Relaxed structures from a DFT study of Si on Al's site at the threading mixed (a+c) dislocation in AlN (P63mc)

They can include metastable forms and reference structures, such as a clean host or a free molecule. Learned potentials proposed many of the starting structures, and made any amorphous part.

The defect in the dipole's cell (Al335N336Si, charge +1), relaxed in r2SCAN:
672
Lattice="18.421 -18.8895 1.8583 18.7425 18.8895 -2.6399 0 0 9.9566" pbc="T T T"
N 22.883 11.658 -1.557
N 16.688 11.756 -1.481
Al 27.481 7.239 -1.413
N 19.818 11.702 -1.437
N 15.287 14.535 -1.393
Al 25.93 9.857 -1.277
N 18.461 14.423 -1.264
N 21.546 14.378 -1.292
Al 13.487 9.942 -1.161
Al 24.429 7.21 -1.084
Al 26.065 4.58 -1.043
Al 15.108 7.204 -1.007
Al 16.646 9.923 -0.952
Al 22.868 9.874 -1.009
Al 24.453 12.522 -1.03
Al 15.118 12.664 -0.951
N 20.386 17.1 -0.979
N 17.307 17.169 -0.958
Al 18.256 7.215 -0.891
Al 21.364 7.202 -0.916
Al 19.78 9.896 -0.901
Al 27.898 2.03 -0.757
Al 16.836 4.514 -0.801
Al 19.959 4.517 -0.771
Al 23.037 4.518 -0.841
Al 18.292 12.601 -0.806
Al 21.398 12.57 -0.833
Al 24.853 1.848 -0.665
Al 34.51 1.016 -0.622
Al 31.402 1.259 -0.645
Al 18.686 1.817 -0.578
Al 21.774 1.817 -0.598
Al 16.996 15.348 -0.599
Al 20.07 15.286 -0.584
Al 29.567 -0.487 -0.472
Al 23.589 -0.88 -0.371
Al 26.654 -0.804 -0.37
N 31.87 4.68 -0.308
Al 18.92 18.02 -0.268
Al 25.427 -3.565 -0.095
Al 9.441 0.449 -0.074
Al 33.412 3.715 -0.083
N 7.098 4.413 -0.016
Al 28.568 -3.463 0.07
Al 6.552 0.776 0.052
Al 3.497 0.868 0.062
Al 27.17 -6.253 0.184
Al 13.178 -3.685 0.231
N 28.97 4.655 0.324
N 8.837 7.1 0.3
Al 5.433 3.537 0.388
Al 30.3 -6.155 0.505
N 10.375 4.269 0.475
N 27.43 7.255 0.467
N 10.406 9.919 0.453
N 8.71 -4.668 0.623
Al 8.623 3.43 0.6
N 11.966 7.117 0.648
N 25.89 9.883 0.607
Al 11.763 -6.373 0.703
Al 30.542 3.913 0.724
Al 7.196 6.205 0.7
N 7.163 -7.275 0.782
N 26.051 4.559 0.837
N 24.409 7.211 0.802
N 13.515 9.956 0.756
Al 29.009 6.414 0.882
N 15.124 7.196 0.907
N 22.843 9.89 0.883
N 24.402 12.561 0.858
Al 10.251 -9.019 0.97
Al 10.267 -3.879 0.989
N 32.685 -1.504 0.985
N 13.681 4.41 0.96
Al 10.363 6.12 1.038
N 18.266 7.21 1.013
N 21.362 7.201 0.98
Al 27.464 9.013 1.035
N 16.657 9.928 0.954
N 19.772 9.907 0.998
N 15.151 12.686 0.958
N 27.955 1.958 1.127
N 16.857 4.495 1.107
N 19.978 4.504 1.13
N 23.048 4.505 1.052
N 18.277 12.626 1.097
N 21.363 12.599 1.063
Al 8.737 -6.416 1.194
N 5.811 -4.575 1.157
N 24.888 1.818 1.236
Al 11.936 8.969 1.187
Al 32.488 -3.282 1.286
N 34.52 1.063 1.283
N 31.449 1.382 1.252
N 12.506 1.607 1.327
N 15.613 1.76 1.313
N 18.711 1.798 1.325
N 21.803 1.798 1.304
Al 25.976 6.348 1.307
Al 13.513 11.789 1.341
N 20.01 15.322 1.317
N 16.915 15.365 1.301
N 29.567 -0.515 1.392
Al 27.615 3.748 1.393
Al 13.556 6.255 1.413
Al 24.402 8.986 1.365
N 7.791 -1.971 1.493
N 20.535 -0.911 1.538
N 23.62 -0.904 1.529
N 26.687 -0.844 1.523
Al 12.166 3.434 1.539
Al 22.925 6.304 1.542
Al 15.072 9.022 1.452
Al 21.327 8.989 1.547
Al 22.902 11.653 1.532
N 4.721 -1.837 1.599
N 11.322 -1.334 1.63
N 14.358 -0.999 1.633
N 17.447 -0.922 1.57
Al 24.616 3.629 1.646
Al 16.713 6.313 1.593
Al 19.837 6.31 1.631
Al 18.217 9.011 1.575
Al 16.689 11.722 1.583
Al 19.822 11.686 1.642
N 18.86 18.056 1.628
N 22.325 -14.387 1.712
N 19.209 -14.335 1.73
Al 7.375 -3.751 1.719
N 22.354 -3.62 1.743
Al 34.323 -0.743 1.662
Al 15.326 3.579 1.715
Al 15.303 14.436 1.733
N 19.25 -3.616 1.758
N 25.491 -3.591 1.816
Al 31.316 -0.465 1.813
N 9.415 0.481 1.789
Al 18.454 3.611 1.775
Al 21.552 3.608 1.754
N 33.386 3.794 1.787
Al 18.447 14.39 1.825
Al 21.537 14.355 1.794
N 16.151 -14.269 1.891
N 20.934 -11.684 1.874
N 24.082 -11.735 1.931
N 22.552 -9.018 1.937
N 20.943 -6.317 1.879
N 24.069 -6.319 1.92
N 16.178 -3.637 1.864
N 6.56 0.816 1.942
Al 23.385 0.916 1.946
Al 26.495 0.996 1.892
Al 18.846 -17.973 1.951
N 17.835 -11.643 1.974
N 19.431 -8.991 1.96
N 17.844 -6.309 1.962
Al 4.386 -3.646 1.972
N 28.703 -3.477 1.987
Al 14.133 0.83 2.008
N 3.514 0.897 1.96
Al 17.204 0.895 1.991
Al 20.291 0.904 1.978
Al 29.607 1.453 1.952
N 16.341 -8.98 2.13
N 25.697 -9.026 2.056
N 27.219 -6.255 2.095
N 13.153 -3.762 2.098
Al 33.05 2.018 2.055
Al 17.304 17.124 2.129
Al 20.368 17.073 2.101
Al 20.735 -15.293 2.216
N 14.766 -11.607 2.245
N 14.778 -6.343 2.183
Al 19.025 -1.804 2.212
Al 22.112 -1.801 2.192
Al 25.207 -1.761 2.211
Al 28.315 -1.629 2.211
Al 11.175 0.518 2.175
Al 17.668 -15.247 2.302
Al 15.953 -1.827 2.282
Al 9.489 -1.495 2.331
Al 6.343 -1.02 2.275
Al 3.245 -0.923 2.332
N 5.455 3.573 2.295
Al 22.475 -12.616 2.425
N 13.264 -8.973 2.445
N 30.4 -6.111 2.432
Al 20.82 -4.507 2.382
Al 23.942 -4.497 2.41
Al 12.903 -1.971 2.392
Al 19.375 -12.576 2.453
Al 20.984 -9.9 2.513
Al 19.406 -7.198 2.526
Al 22.507 -7.211 2.497
Al 17.744 -4.506 2.454
N 8.639 3.436 2.491
N 30.406 3.694 2.49
Al 16.318 -12.53 2.643
Al 17.9 -9.876 2.619
Al 24.105 -9.931 2.556
Al 25.645 -7.196 2.6
N 11.712 -6.343 2.582
Al 27.131 -4.41 2.55
Al 8.195 1.59 2.647
N 7.225 6.225 2.609
N 11.723 -11.596 2.664
Al 27.243 -9.95 2.748
Al 16.344 -7.202 2.691
Al 14.72 -4.552 2.651
Al 5.115 1.743 2.655
Al 2.038 1.807 2.663
Al 28.792 -7.121 2.846
N 10.14 -3.661 2.76
Al 31.953 4.607 2.81
N 28.954 6.363 2.763
Al 14.838 -9.851 2.877
N 10.201 -8.996 2.851
N 27.418 8.983 2.918
Al 13.295 -12.475 3.035
Al 13.294 -7.207 3.006
Al 30.411 -4.285 3.028
Al 7.102 4.373 3.047
N 10.419 6.124 2.96
N 8.682 -6.363 3.073
Al 11.701 -4.553 3.096
N 32.215 -3.407 3.065
N 11.971 8.96 3.104
N 25.926 6.31 3.194
Al 11.785 -9.85 3.261
N 27.523 3.664 3.26
N 13.584 6.242 3.324
N 24.364 8.968 3.254
N 13.531 11.795 3.265
Al 10.258 -7.247 3.443
N 12.144 3.447 3.43
Al 29.08 4.623 3.442
N 22.886 6.279 3.437
Al 8.807 7.083 3.36
N 15.087 9.022 3.364
N 21.306 8.984 3.444
N 22.883 11.659 3.422
N 34.249 -0.745 3.538
N 24.555 3.585 3.538
N 16.708 6.301 3.499
N 19.813 6.293 3.531
N 18.214 9.012 3.478
Al 10.376 9.902 3.508
N 16.697 11.741 3.492
N 19.819 11.701 3.541
N 7.275 -3.666 3.586
N 15.303 3.56 3.622
Al 10.418 4.291 3.559
Al 27.48 7.24 3.566
N 15.289 14.488 3.618
Al 8.829 -4.626 3.741
N 31.316 -0.525 3.672
N 18.421 3.586 3.679
N 21.506 3.576 3.653
Al 11.946 7.119 3.707
Al 25.93 9.858 3.701
N 18.446 14.423 3.728
N 21.541 14.379 3.69
N 23.34 0.875 3.848
N 26.45 0.941 3.797
N 29.561 1.336 3.842
Al 13.49 9.937 3.814
N 18.859 -17.941 3.853
Al 7.212 -7.256 3.88
N 4.315 -3.599 3.864
N 14.106 0.796 3.904
N 17.17 0.862 3.891
N 20.25 0.87 3.88
N 33.034 2.055 3.936
Al 26.066 4.579 3.937
Al 24.429 7.21 3.894
Al 24.452 12.523 3.949
Al 32.668 -1.62 4.039
N 11.156 0.55 4.05
Al 13.657 4.449 4.021
Al 15.109 7.201 3.972
Al 16.65 9.916 4.027
Al 22.868 9.874 3.97
Al 15.133 12.641 4.037
N 17.301 17.15 4.026
N 20.381 17.099 4.002
N 20.75 -15.266 4.118
N 18.987 -1.837 4.111
N 22.079 -1.834 4.093
N 25.182 -1.803 4.113
N 28.282 -1.703 4.114
Al 23.037 4.518 4.137
Al 18.258 7.213 4.088
Al 21.364 7.202 4.063
Al 19.78 9.896 4.077
Al 21.396 12.571 4.146
N 17.671 -15.214 4.197
N 15.913 -1.865 4.179
N 9.429 -1.387 4.233
N 6.282 -0.965 4.177
N 3.184 -0.878 4.232
Al 27.901 2.029 4.229
Al 16.837 4.513 4.177
Al 19.96 4.516 4.208
Al 18.29 12.599 4.173
N 19.373 -12.555 4.35
N 22.487 -12.593 4.328
Al 5.826 -4.598 4.255
N 17.704 -4.534 4.348
N 20.795 -4.528 4.282
N 23.934 -4.518 4.318
N 12.884 -2.025 4.271
Al 24.858 1.845 4.313
N 20.979 -9.892 4.413
N 19.383 -7.206 4.422
N 22.503 -7.216 4.401
Al 34.508 1.004 4.362
Al 31.424 1.245 4.36
Al 12.506 1.671 4.397
Al 15.596 1.789 4.387
Al 18.688 1.816 4.401
Al 21.777 1.816 4.38
Al 16.929 15.331 4.375
Al 20.055 15.286 4.396
N 16.3 -12.507 4.529
N 17.879 -9.868 4.511
N 24.117 -9.923 4.463
N 25.661 -7.206 4.513
N 14.659 -4.588 4.535
N 27.14 -4.441 4.478
Al 29.587 -0.488 4.489
N 8.143 1.654 4.538
Al 17.391 -17.017 4.589
N 16.302 -7.215 4.581
Al 7.739 -2.045 4.592
Al 17.43 -0.898 4.647
Al 20.513 -0.892 4.614
Al 23.599 -0.881 4.607
Al 26.677 -0.813 4.608
N 1.988 1.847 4.561
N 5.071 1.789 4.554
N 27.273 -9.956 4.663
Al 4.694 -1.869 4.677
Al 11.293 -1.215 4.726
Al 14.344 -0.957 4.709
N 31.868 4.68 4.673
Al 18.904 18.013 4.709
Al 19.251 -14.363 4.814
Al 22.349 -14.415 4.786
N 14.798 -9.861 4.764
N 28.831 -7.137 4.765
Al 19.237 -3.598 4.836
Al 22.333 -3.6 4.815
N 13.244 -12.504 4.914
N 13.237 -7.235 4.89
N 30.391 -4.287 4.923
Al 16.176 -3.61 4.949
Al 25.465 -3.565 4.877
Al 9.442 0.448 4.904
Al 33.414 3.716 4.895
Al 16.214 -14.299 4.985
Al 20.949 -11.695 4.953
Al 24.076 -11.748 4.999
Al 19.442 -8.987 5.042
Al 22.545 -9.016 5.011
Al 17.849 -6.295 5.046
Al 20.934 -6.304 4.957
Al 24.049 -6.306 4.992
N 11.617 -4.633 4.965
Al 6.553 0.776 5.03
Al 3.499 0.868 5.041
N 7.097 4.413 4.962
Al 17.871 -11.653 5.061
N 11.737 -9.876 5.143
Al 25.673 -9.029 5.123
Al 28.669 -3.467 5.098
Al 16.368 -8.976 5.219
Al 27.187 -6.251 5.159
Al 13.178 -3.685 5.209
Al 14.82 -11.627 5.339
N 10.2 -7.278 5.323
Al 14.799 -6.321 5.277
N 28.963 4.655 5.304
N 8.836 7.098 5.277
Al 5.433 3.537 5.366
N 27.429 7.256 5.445
N 10.404 9.914 5.423
Al 13.308 -8.982 5.54
Al 30.341 -6.138 5.478
N 10.375 4.268 5.453
N 8.71 -4.668 5.602
Al 8.622 3.429 5.578
N 11.964 7.116 5.626
N 25.889 9.884 5.586
Al 11.763 -6.373 5.681
Al 30.535 3.918 5.703
Al 7.195 6.203 5.677
N 13.506 9.955 5.733
Al 11.781 -11.621 5.763
N 7.163 -7.275 5.761
N 26.052 4.555 5.817
N 24.409 7.211 5.781
N 24.401 12.562 5.836
Al 10.25 -9.018 5.949
N 32.638 -1.643 5.937
N 13.681 4.41 5.938
Al 29.006 6.415 5.862
N 15.122 7.197 5.885
N 16.656 9.926 5.935
N 22.842 9.89 5.862
N 15.142 12.657 5.944
Al 10.266 -3.878 5.968
Al 32.127 -3.484 5.976
N 23.048 4.504 6.03
Al 10.362 6.118 6.016
N 18.266 7.209 5.991
N 21.362 7.201 5.958
Al 27.463 9.013 6.013
N 19.771 9.908 5.977
N 21.36 12.599 6.042
N 5.809 -4.575 6.136
N 27.957 1.946 6.112
N 16.857 4.495 6.085
N 19.978 4.504 6.108
N 18.27 12.623 6.076
Al 8.737 -6.416 6.173
N 24.891 1.813 6.214
Al 11.931 8.965 6.168
N 34.509 1.024 6.262
N 31.458 1.328 6.252
N 12.505 1.607 6.305
N 15.613 1.76 6.291
N 18.711 1.798 6.303
N 21.804 1.797 6.282
Al 25.976 6.346 6.285
Al 24.401 8.986 6.343
Al 13.515 11.776 6.33
N 19.989 15.321 6.297
N 16.844 15.36 6.277
N 29.57 -0.555 6.359
Al 27.616 3.74 6.375
Al 13.556 6.254 6.391
Al 15.07 9.022 6.43
N 17.338 -16.986 6.484
N 7.79 -1.971 6.471
N 17.448 -0.922 6.548
N 20.537 -0.911 6.516
N 23.624 -0.906 6.507
N 26.7 -0.863 6.506
Al 12.166 3.434 6.517
Al 22.925 6.304 6.52
Al 21.326 8.99 6.525
Al 22.9 11.654 6.51
N 4.719 -1.837 6.578
N 11.322 -1.334 6.609
N 14.358 -0.999 6.611
Al 34.261 -0.81 6.596
Al 24.616 3.627 6.624
Al 16.713 6.313 6.571
Al 19.837 6.31 6.61
Al 18.217 9.011 6.554
Al 16.685 11.723 6.567
Al 19.818 11.689 6.62
Al 15.174 14.447 6.623
N 18.849 18.053 6.606
N 22.325 -14.387 6.69
N 19.209 -14.335 6.71
Al 7.374 -3.751 6.698
N 19.252 -3.616 6.736
N 22.357 -3.62 6.719
Al 15.326 3.579 6.693
Al 21.552 3.608 6.733
N 16.178 -3.637 6.842
N 25.505 -3.599 6.787
Al 31.326 -0.549 6.771
N 9.415 0.481 6.767
Al 18.454 3.611 6.753
N 33.389 3.778 6.763
Al 18.409 14.393 6.786
Al 21.525 14.356 6.77
Al 18.849 -17.973 6.933
N 16.152 -14.266 6.87
N 20.934 -11.684 6.852
N 24.081 -11.737 6.909
N 19.431 -8.99 6.938
N 22.551 -9.018 6.915
N 17.844 -6.309 6.94
N 20.942 -6.316 6.857
N 24.068 -6.321 6.898
N 6.56 0.816 6.92
N 3.512 0.896 6.939
Al 23.386 0.914 6.925
Al 26.494 0.985 6.87
Al 29.608 1.396 6.913
N 17.835 -11.642 6.952
N 25.693 -9.03 7.033
Al 4.382 -3.645 6.951
Al 14.133 0.83 6.986
Al 17.205 0.895 6.969
Al 20.292 0.904 6.956
Al 33.05 1.995 7.027
N 16.341 -8.979 7.108
N 27.21 -6.273 7.07
N 13.153 -3.762 7.076
N 28.764 -3.55 7.052
Al 17.288 17.121 7.091
Al 20.359 17.072 7.075
Al 20.735 -15.293 7.195
N 14.766 -11.607 7.224
N 14.777 -6.343 7.161
Al 19.026 -1.804 7.19
Al 22.112 -1.801 7.169
Al 25.208 -1.768 7.187
Al 28.324 -1.642 7.211
Al 11.175 0.518 7.153
Al 17.668 -15.247 7.282
Al 15.953 -1.827 7.261
Al 9.488 -1.494 7.309
Al 6.341 -1.02 7.253
Al 3.24 -0.924 7.311
N 5.454 3.572 7.273
Al 19.375 -12.576 7.432
Al 22.474 -12.617 7.404
N 13.264 -8.973 7.423
N 30.364 -6.098 7.415
Al 17.744 -4.506 7.432
Al 20.82 -4.506 7.36
Al 23.941 -4.499 7.385
Al 12.903 -1.971 7.37
Al 20.983 -9.901 7.492
Al 24.102 -9.934 7.534
Al 19.406 -7.198 7.505
Al 22.505 -7.211 7.476
Al 27.104 -4.443 7.545
N 8.638 3.435 7.469
N 30.414 3.693 7.467
Al 16.318 -12.529 7.622
N 11.721 -11.597 7.643
Al 17.9 -9.875 7.598
Al 25.634 -7.205 7.58
N 11.711 -6.343 7.56
Al 14.72 -4.552 7.629
Al 8.195 1.59 7.626
Al 5.113 1.742 7.633
Al 2.034 1.804 7.64
N 7.223 6.222 7.586
Al 27.24 -9.956 7.723
Al 16.344 -7.201 7.67
N 10.139 -3.662 7.739
N 28.956 6.362 7.742
N 10.2 -8.996 7.83
Al 28.76 -7.144 7.834
N 31.943 -3.656 7.827
Al 31.96 4.603 7.784
Al 14.838 -9.851 7.856
N 10.418 6.122 7.939
N 27.419 8.982 7.897
Al 13.294 -12.474 8.014
Al 13.293 -7.207 7.984
Si 30.34 -4.389 8.001
Al 7.101 4.371 8.025
N 8.681 -6.363 8.051
Al 11.7 -4.553 8.074
N 11.968 8.958 8.084
Al 11.784 -9.85 8.239
N 27.524 3.666 8.24
N 25.926 6.311 8.171
N 24.364 8.968 8.232
N 13.519 11.805 8.238
N 13.584 6.242 8.302
Al 8.805 7.079 8.339
N 15.084 9.027 8.341
Al 10.258 -7.246 8.422
N 12.144 3.447 8.408
Al 29.086 4.621 8.418
N 22.886 6.279 8.415
N 21.305 8.984 8.422
N 34.239 -0.743 8.497
N 24.554 3.586 8.515
Al 10.419 4.29 8.538
N 16.707 6.303 8.477
N 19.812 6.295 8.51
N 18.211 9.017 8.457
Al 10.366 9.89 8.493
N 7.272 -3.666 8.565
N 31.287 -0.543 8.648
N 15.303 3.56 8.6
N 21.505 3.577 8.632
Al 8.828 -4.626 8.719
N 18.42 3.587 8.657
Al 11.946 7.119 8.687
N 18.857 -17.948 8.832
N 4.308 -3.6 8.843
N 23.336 0.876 8.826
N 26.441 0.944 8.772
N 29.546 1.32 8.803
Al 7.211 -7.256 8.858
N 14.106 0.796 8.882
N 17.169 0.862 8.869
N 20.248 0.87 8.857
N 33.03 2.049 8.91
N 11.155 0.55 9.028
Al 13.657 4.449 8.999
N 20.748 -15.268 9.097
N 18.984 -1.837 9.089
N 22.072 -1.835 9.07
N 25.167 -1.804 9.088
N 28.255 -1.693 9.093
Al 32.68 -1.515 9.08
N 17.668 -15.224 9.175
Al 5.822 -4.597 9.233
N 12.883 -2.025 9.249
N 15.912 -1.865 9.157
N 9.428 -1.386 9.211
N 6.279 -0.966 9.156
N 3.179 -0.879 9.211
N 19.372 -12.559 9.328
N 22.486 -12.594 9.306
N 17.701 -4.535 9.326
N 20.787 -4.529 9.26
N 23.91 -4.521 9.292
N 20.977 -9.894 9.391
N 24.114 -9.927 9.442
N 19.381 -7.208 9.401
N 22.497 -7.219 9.38
N 27.053 -4.455 9.444
Al 12.506 1.671 9.375
Al 15.595 1.789 9.365
N 16.299 -12.512 9.508
N 17.878 -9.87 9.49
N 25.648 -7.214 9.492
N 14.658 -4.588 9.514
N 8.142 1.654 9.517
N 1.986 1.846 9.539
N 5.069 1.789 9.532
Al 17.38 -17.034 9.56
N 27.267 -9.966 9.639
N 16.302 -7.216 9.559
Al 7.738 -2.045 9.57
Al 17.428 -0.897 9.625
Al 20.509 -0.892 9.593
N 14.798 -9.862 9.742
N 28.8 -7.173 9.743
N 30.127 -4.419 9.701
Al 4.69 -1.869 9.655
Al 11.293 -1.215 9.703
Al 14.343 -0.957 9.687
Al 19.248 -14.368 9.791
Al 22.347 -14.416 9.765
Al 19.232 -3.598 9.815
Al 22.32 -3.601 9.794
N 13.248 -12.506 9.891
Al 20.948 -11.697 9.931
N 13.237 -7.235 9.869
Al 20.931 -6.304 9.935
N 11.617 -4.634 9.943
Al 16.175 -3.61 9.927
Al 16.213 -14.307 9.961
Al 24.075 -11.751 9.978
Al 17.87 -11.656 10.039
Al 19.441 -8.988 10.02
Al 22.543 -9.018 9.989
Al 17.848 -6.296 10.024
Al 24.042 -6.307 9.971
N 11.738 -9.878 10.121
Al 25.67 -9.034 10.102
Al 16.368 -8.977 10.197
Al 14.821 -11.628 10.317
N 10.2 -7.279 10.301
Al 14.798 -6.321 10.255
Al 13.308 -8.983 10.518
Al 11.783 -11.623 10.741
N 17.337 -16.986 11.457
